Relaxed crystal structures

Nd5Sb3 (P63/mcm), relaxed in r2SCAN:
{"group": "P6_3/mcm", "cell": {"a": 9.337, "c": 6.519}, "sites": [["Nd", "4d", "1/3", "2/3", 0], ["Nd", "6g", 0.2517, 0, 0.25], ["Sb", "6g", 0.6153, 0, 0.25]]}

Sc5Sb3 (P63/mcm), relaxed in r2SCAN:
{"group": "P6_3/mcm", "cell": {"a": 8.453, "c": 5.914}, "sites": [["Sc", "4d", "1/3", "2/3", 0], ["Sc", "6g", 0.2466, 0, 0.25], ["Sb", "6g", 0.6137, 0, 0.25]]}

Hf5Ga3 (P63/mcm), relaxed in r2SCAN:
{"group": "P6_3/mcm", "cell": {"a": 7.961, "c": 5.678}, "sites": [["Hf", "4d", "1/3", "2/3", 0], ["Hf", "6g", 0.2427, 0, 0.25], ["Ga", "6g", 0.6075, 0, 0.25]]}

Sc5Ga3 (P63/mcm), relaxed in r2SCAN:
{"group": "P6_3/mcm", "cell": {"a": 8.078, "c": 5.945}, "sites": [["Sc", "4d", "1/3", "2/3", 0], ["Sc", "6g", 0.245, 0, 0.25], ["Ga", "6g", 0.6029, 0, 0.25]]}
